Relaxed structures from a DFT study of tBuSH adsorbed on bare Cu(111)

They can include metastable forms and reference structures, such as a clean host or a free molecule. Learned potentials proposed many of the starting structures, and made any amorphous part.

The free adsorbate (C4H10S), relaxed in r2SCAN+rVV10:
15
C4H10S
C 1.212 0.924 -0.268
C -0.075 0.182 0.084
C -0.755 -0.333 -1.18
C 0.217 -0.965 1.044
S -1.145 1.442 0.91
H 1.702 1.31 0.627
H 1.016 1.758 -0.943
H 1.901 0.237 -0.765
H -1.691 -0.841 -0.942
H -0.101 -1.05 -1.686
H -0.974 0.484 -1.867
H 0.695 -0.602 1.954
H -0.7 -1.486 1.324
H 0.884 -1.689 0.565
H -2.189 0.63 1.144

A slab (C4Cu64H10S), relaxed in r2SCAN+rVV10 with the first 32 atoms held:
79
Lattice="10.07 0 0 -5.035 8.7209 0 0 0 27" pbc="T T F"
Cu 0 1.454 5
Cu 2.518 1.454 5
Cu 5.035 1.454 5
Cu 7.553 1.454 5
Cu -1.259 3.634 5
Cu 1.259 3.634 5
Cu 3.776 3.634 5
Cu 6.294 3.634 5
Cu -2.518 5.814 5
Cu 0 5.814 5
Cu 2.518 5.814 5
Cu 5.035 5.814 5
Cu -3.776 7.994 5
Cu -1.259 7.994 5
Cu 1.259 7.994 5
Cu 3.776 7.994 5
Cu 1.259 0.727 7.056
Cu 3.776 0.727 7.056
Cu 6.294 0.727 7.056
Cu 8.811 0.727 7.056
Cu 0 2.907 7.056
Cu 2.518 2.907 7.056
Cu 5.035 2.907 7.056
Cu 7.553 2.907 7.056
Cu -1.259 5.087 7.056
Cu 1.259 5.087 7.056
Cu 3.776 5.087 7.056
Cu 6.294 5.087 7.056
Cu -2.518 7.267 7.056
Cu 0 7.267 7.056
Cu 2.518 7.267 7.056
Cu 5.035 7.267 7.056
Cu 2.483 0.021 9.098
Cu 4.996 0.035 9.12
Cu 7.517 0.022 9.09
Cu 10.034 0.023 9.095
Cu 1.22 2.204 9.089
Cu 3.755 2.192 9.124
Cu 6.242 2.194 9.123
Cu 8.774 2.203 9.091
Cu -0.038 4.382 9.093
Cu 2.478 4.38 9.09
Cu 4.998 4.382 9.095
Cu 7.517 4.382 9.093
Cu -1.294 6.561 9.094
Cu 1.221 6.558 9.087
Cu 3.738 6.562 9.096
Cu 6.256 6.562 9.099
Cu -0.049 1.482 11.133
Cu 2.441 1.482 11.108
Cu 7.53 1.477 11.111
Cu -1.302 3.661 11.126
Cu 1.207 3.663 11.124
Cu 3.721 3.679 11.113
Cu 6.254 3.68 11.111
Cu -2.564 5.842 11.13
Cu -0.045 5.837 11.128
Cu 2.471 5.84 11.13
Cu 4.986 5.848 11.13
Cu -3.829 8.02 11.132
Cu -1.318 8.001 11.118
Cu 1.232 7.996 11.098
Cu 3.735 8.019 11.132
Cu 4.995 1.487 11.258
S 4.883 0.981 13.5
H 6.017 3.779 13.48
H 3.51 3.577 13.602
H 6.124 0.517 13.753
H 7.06 2.776 14.504
C 6.107 3.308 14.467
C 3.605 3.121 14.595
C 4.93 2.391 14.745
H 2.754 2.453 14.746
H 6.127 4.109 15.212
H 3.554 3.924 15.333
C 5.049 1.737 16.117
H 5.983 1.18 16.214
H 4.218 1.057 16.306
H 5.04 2.516 16.885

A slab (C4Cu64H10S), relaxed in r2SCAN+rVV10 with the first 32 atoms held:
79
Lattice="10.07 0 0 -5.035 8.7209 0 0 0 27" pbc="T T F"
Cu 0 1.454 5
Cu 2.518 1.454 5
Cu 5.035 1.454 5
Cu 7.553 1.454 5
Cu -1.259 3.634 5
Cu 1.259 3.634 5
Cu 3.776 3.634 5
Cu 6.294 3.634 5
Cu -2.518 5.814 5
Cu 0 5.814 5
Cu 2.518 5.814 5
Cu 5.035 5.814 5
Cu -3.776 7.994 5
Cu -1.259 7.994 5
Cu 1.259 7.994 5
Cu 3.776 7.994 5
Cu 1.259 0.727 7.056
Cu 3.776 0.727 7.056
Cu 6.294 0.727 7.056
Cu 8.811 0.727 7.056
Cu 0 2.907 7.056
Cu 2.518 2.907 7.056
Cu 5.035 2.907 7.056
Cu 7.553 2.907 7.056
Cu -1.259 5.087 7.056
Cu 1.259 5.087 7.056
Cu 3.776 5.087 7.056
Cu 6.294 5.087 7.056
Cu -2.518 7.267 7.056
Cu 0 7.267 7.056
Cu 2.518 7.267 7.056
Cu 5.035 7.267 7.056
Cu 2.48 0.021 9.096
Cu 4.999 0.022 9.098
Cu 7.517 0.019 9.093
Cu 10.03 0.022 9.092
Cu 1.221 2.201 9.093
Cu 3.739 2.203 9.097
Cu 6.256 2.202 9.093
Cu 8.774 2.217 9.123
Cu -0.051 4.375 9.117
Cu 2.483 4.386 9.087
Cu 4.998 4.384 9.09
Cu 7.532 4.372 9.126
Cu -1.296 6.562 9.094
Cu 1.225 6.562 9.093
Cu 3.739 6.563 9.092
Cu 6.254 6.562 9.09
Cu -0.031 1.462 11.117
Cu 2.476 1.479 11.131
Cu 4.981 1.479 11.133
Cu 7.484 1.461 11.108
Cu 1.241 3.66 11.098
Cu 3.729 3.663 11.131
Cu 6.225 3.657 11.114
Cu 2.473 5.842 11.129
Cu 4.983 5.843 11.123
Cu -2.575 5.863 11.11
Cu -0.038 5.863 11.109
Cu -3.825 8.023 11.127
Cu -1.306 8.028 11.129
Cu 1.21 8.019 11.136
Cu 3.728 8.019 11.125
Cu -1.31 3.671 11.26
H -2.663 5.849 13.447
S -0.957 3.351 13.514
H 6.195 3.652 13.622
H 0.12 4.128 13.75
C -2.21 5.684 14.432
H -1.239 6.184 14.446
C 6.63 3.504 14.618
C -2.096 4.204 14.744
H 6.712 2.43 14.8
H -2.857 6.164 15.173
H 5.936 3.929 15.347
C -1.479 3.974 16.119
H -0.498 4.447 16.199
H -1.371 2.91 16.334
H -2.13 4.417 16.879

A slab (C4Cu64H10S), relaxed in r2SCAN+rVV10 with the first 32 atoms held:
79
Lattice="10.07 0 0 -5.035 8.7209 0 0 0 27" pbc="T T F"
Cu 0 1.454 5
Cu 2.518 1.454 5
Cu 5.035 1.454 5
Cu 7.553 1.454 5
Cu -1.259 3.634 5
Cu 1.259 3.634 5
Cu 3.776 3.634 5
Cu 6.294 3.634 5
Cu -2.518 5.814 5
Cu 0 5.814 5
Cu 2.518 5.814 5
Cu 5.035 5.814 5
Cu -3.776 7.994 5
Cu -1.259 7.994 5
Cu 1.259 7.994 5
Cu 3.776 7.994 5
Cu 1.259 0.727 7.056
Cu 3.776 0.727 7.056
Cu 6.294 0.727 7.056
Cu 8.811 0.727 7.056
Cu 0 2.907 7.056
Cu 2.518 2.907 7.056
Cu 5.035 2.907 7.056
Cu 7.553 2.907 7.056
Cu -1.259 5.087 7.056
Cu 1.259 5.087 7.056
Cu 3.776 5.087 7.056
Cu 6.294 5.087 7.056
Cu -2.518 7.267 7.056
Cu 0 7.267 7.056
Cu 2.518 7.267 7.056
Cu 5.035 7.267 7.056
Cu 2.497 0.012 9.126
Cu 4.984 0.015 9.122
Cu 7.513 0.024 9.092
Cu 10.032 0.024 9.089
Cu 1.219 2.2 9.09
Cu 3.739 2.202 9.093
Cu 6.259 2.202 9.093
Cu 8.773 2.202 9.092
Cu -0.04 4.378 9.087
Cu 2.479 4.381 9.097
Cu 4.998 4.381 9.098
Cu 7.517 4.379 9.094
Cu -1.297 6.578 9.118
Cu 1.222 6.563 9.093
Cu 3.739 6.563 9.096
Cu 6.257 6.562 9.094
Cu -0.052 1.484 11.122
Cu 2.462 1.502 11.112
Cu 4.994 1.509 11.108
Cu 7.507 1.483 11.125
Cu -1.306 3.658 11.129
Cu 1.209 3.661 11.13
Cu 3.727 3.668 11.132
Cu 6.247 3.663 11.136
Cu -2.579 5.822 11.109
Cu -0.033 5.817 11.099
Cu 2.474 5.838 11.131
Cu 4.981 5.838 11.129
Cu -3.848 8.019 11.11
Cu 1.235 8.017 11.117
Cu 3.726 8.022 11.128
Cu -1.318 8.02 11.26
S -0.868 7.903 13.515
H -3.885 8.028 13.459
H 2.363 1.509 13.58
H -0.979 6.583 13.767
H -3.418 6.677 14.505
C -3.505 7.765 14.454
C 2.737 1.242 14.575
H 3.696 1.742 14.725
C -2.185 8.456 14.739
H -4.251 8.088 15.186
H 2.024 1.629 15.308
C -1.656 8.089 16.121
H -1.536 7.009 16.228
H -0.696 8.566 16.319
H -2.373 8.424 16.876

A slab (C4Cu64H10S), relaxed in rev-vdW-DF2 with the first 32 atoms held:
79
Lattice="10.204 0 0 -5.102 8.8369 0 0 0 27.3591" pbc="T T F"
Cu 0 1.473 5.066
Cu 2.551 1.473 5.066
Cu 5.102 1.473 5.066
Cu 7.653 1.473 5.066
Cu -1.276 3.682 5.066
Cu 1.276 3.682 5.066
Cu 3.826 3.682 5.066
Cu 6.378 3.682 5.066
Cu -2.551 5.891 5.066
Cu 0 5.891 5.066
Cu 2.551 5.891 5.066
Cu 5.102 5.891 5.066
Cu -3.826 8.1 5.066
Cu -1.276 8.1 5.066
Cu 1.276 8.1 5.066
Cu 3.826 8.1 5.066
Cu 1.276 0.737 7.15
Cu 3.826 0.737 7.15
Cu 6.378 0.737 7.15
Cu 8.928 0.737 7.15
Cu 0 2.946 7.15
Cu 2.551 2.946 7.15
Cu 5.102 2.946 7.15
Cu 7.653 2.946 7.15
Cu -1.276 5.155 7.15
Cu 1.276 5.155 7.15
Cu 3.826 5.155 7.15
Cu 6.378 5.155 7.15
Cu -2.551 7.364 7.15
Cu 0 7.364 7.15
Cu 2.552 7.364 7.15
Cu 5.102 7.364 7.15
Cu 2.519 0.02 9.215
Cu 5.066 0.036 9.241
Cu 7.62 0.021 9.208
Cu 10.17 0.021 9.215
Cu 1.239 2.232 9.207
Cu 3.809 2.219 9.243
Cu 6.327 2.221 9.242
Cu 8.894 2.231 9.209
Cu -0.035 4.439 9.212
Cu 2.514 4.437 9.207
Cu 5.067 4.439 9.211
Cu 7.621 4.439 9.21
Cu -1.308 6.646 9.211
Cu 1.24 6.644 9.205
Cu 3.791 6.648 9.215
Cu 6.343 6.648 9.217
Cu 1.253 8.101 11.245
Cu -0.044 1.499 11.282
Cu 2.48 1.498 11.254
Cu 7.634 1.495 11.257
Cu -1.315 3.707 11.275
Cu 1.229 3.709 11.272
Cu 3.776 3.726 11.256
Cu 6.342 3.727 11.254
Cu -2.592 5.917 11.279
Cu -0.04 5.912 11.277
Cu 2.509 5.915 11.279
Cu 5.058 5.923 11.278
Cu -3.874 8.124 11.281
Cu -1.329 8.105 11.261
Cu 3.789 8.123 11.281
Cu 5.066 1.508 11.415
S 4.967 1.006 13.702
H 6.048 3.83 13.68
H 3.519 3.573 13.795
H 6.24 0.593 13.943
C 6.129 3.376 14.683
H 7.104 2.87 14.752
C 3.624 3.118 14.795
H 2.784 2.422 14.945
C 4.973 2.424 14.956
H 6.112 4.195 15.422
H 3.542 3.926 15.539
C 5.101 1.771 16.333
H 6.056 1.236 16.438
H 4.281 1.063 16.519
H 5.065 2.555 17.107

A slab (C4Cu64H10S), relaxed in vdW-DF2 with the first 32 atoms held:
79
Lattice="10.6168 0 0 -5.3084 9.1944 0 0 0 28.4661" pbc="T T F"
Cu 0 1.533 5.271
Cu 2.655 1.533 5.271
Cu 5.308 1.533 5.271
Cu 7.963 1.533 5.271
Cu -1.327 3.831 5.271
Cu 1.327 3.831 5.271
Cu 3.981 3.831 5.271
Cu 6.636 3.831 5.271
Cu -2.655 6.13 5.271
Cu 0 6.13 5.271
Cu 2.655 6.13 5.271
Cu 5.308 6.13 5.271
Cu -3.981 8.428 5.271
Cu -1.327 8.428 5.271
Cu 1.327 8.428 5.271
Cu 3.981 8.428 5.271
Cu 1.327 0.766 7.439
Cu 3.981 0.766 7.439
Cu 6.636 0.766 7.439
Cu 9.289 0.766 7.439
Cu 0 3.065 7.439
Cu 2.655 3.065 7.439
Cu 5.308 3.065 7.439
Cu 7.963 3.065 7.439
Cu -1.327 5.363 7.439
Cu 1.327 5.363 7.439
Cu 3.981 5.363 7.439
Cu 6.636 5.363 7.439
Cu -2.655 7.662 7.439
Cu 0 7.662 7.439
Cu 2.655 7.662 7.439
Cu 5.308 7.662 7.439
Cu 2.63 0.014 9.582
Cu 5.282 0.035 9.621
Cu 7.939 0.014 9.578
Cu 10.591 0.015 9.586
Cu 1.299 2.316 9.576
Cu 3.974 2.301 9.62
Cu 6.591 2.302 9.62
Cu 9.265 2.315 9.578
Cu -0.025 4.612 9.584
Cu 2.625 4.611 9.576
Cu 5.283 4.613 9.578
Cu 7.942 4.611 9.578
Cu -1.349 6.907 9.578
Cu 1.3 6.907 9.575
Cu 3.955 6.911 9.585
Cu 6.61 6.911 9.587
Cu -0.028 1.549 11.747
Cu 2.597 1.546 11.711
Cu 7.964 1.543 11.715
Cu -1.35 3.846 11.739
Cu 1.298 3.847 11.738
Cu 3.945 3.869 11.712
Cu 6.618 3.868 11.708
Cu -2.679 6.144 11.74
Cu -0.024 6.14 11.742
Cu 2.628 6.143 11.744
Cu 5.28 6.152 11.74
Cu -4.013 8.441 11.745
Cu -1.368 8.419 11.714
Cu 1.32 8.418 11.707
Cu 3.959 8.441 11.746
Cu 5.289 1.559 11.905
H 6.471 3.904 14.376
S 5.175 1.148 14.463
H 3.906 3.839 14.5
H 6.426 0.678 14.669
C 6.516 3.486 15.385
H 7.444 2.916 15.477
C 3.976 3.412 15.504
C 5.284 2.619 15.692
H 3.097 2.786 15.675
H 6.557 4.321 16.093
H 3.952 4.238 16.221
C 5.367 2.019 17.111
H 6.272 1.421 17.238
H 4.503 1.389 17.327
H 5.394 2.832 17.844

The free adsorbate (C4H10S), relaxed in rev-vdW-DF2:
15
C4H10S
C 1.216 0.926 -0.269
C -0.075 0.182 0.084
C -0.758 -0.333 -1.183
C 0.218 -0.968 1.048
S -1.148 1.451 0.914
H 1.712 1.316 0.632
H 1.02 1.767 -0.95
H 1.911 0.235 -0.77
H -1.7 -0.848 -0.946
H -0.099 -1.054 -1.696
H -0.98 0.489 -1.876
H 0.698 -0.603 1.966
H -0.705 -1.495 1.33
H 0.891 -1.696 0.567
H -2.201 0.631 1.148

The free adsorbate (C4H10S), relaxed in vdW-DF2:
15
C4H10S
C 1.228 0.934 -0.272
C -0.072 0.181 0.083
C -0.762 -0.34 -1.195
C 0.222 -0.979 1.055
S -1.171 1.467 0.929
H 1.719 1.32 0.624
H 1.031 1.769 -0.947
H 1.92 0.249 -0.77
H -1.699 -0.848 -0.957
H -0.108 -1.057 -1.703
H -0.981 0.477 -1.884
H 0.702 -0.617 1.966
H -0.696 -1.501 1.336
H 0.889 -1.704 0.576
H -2.22 0.648 1.16
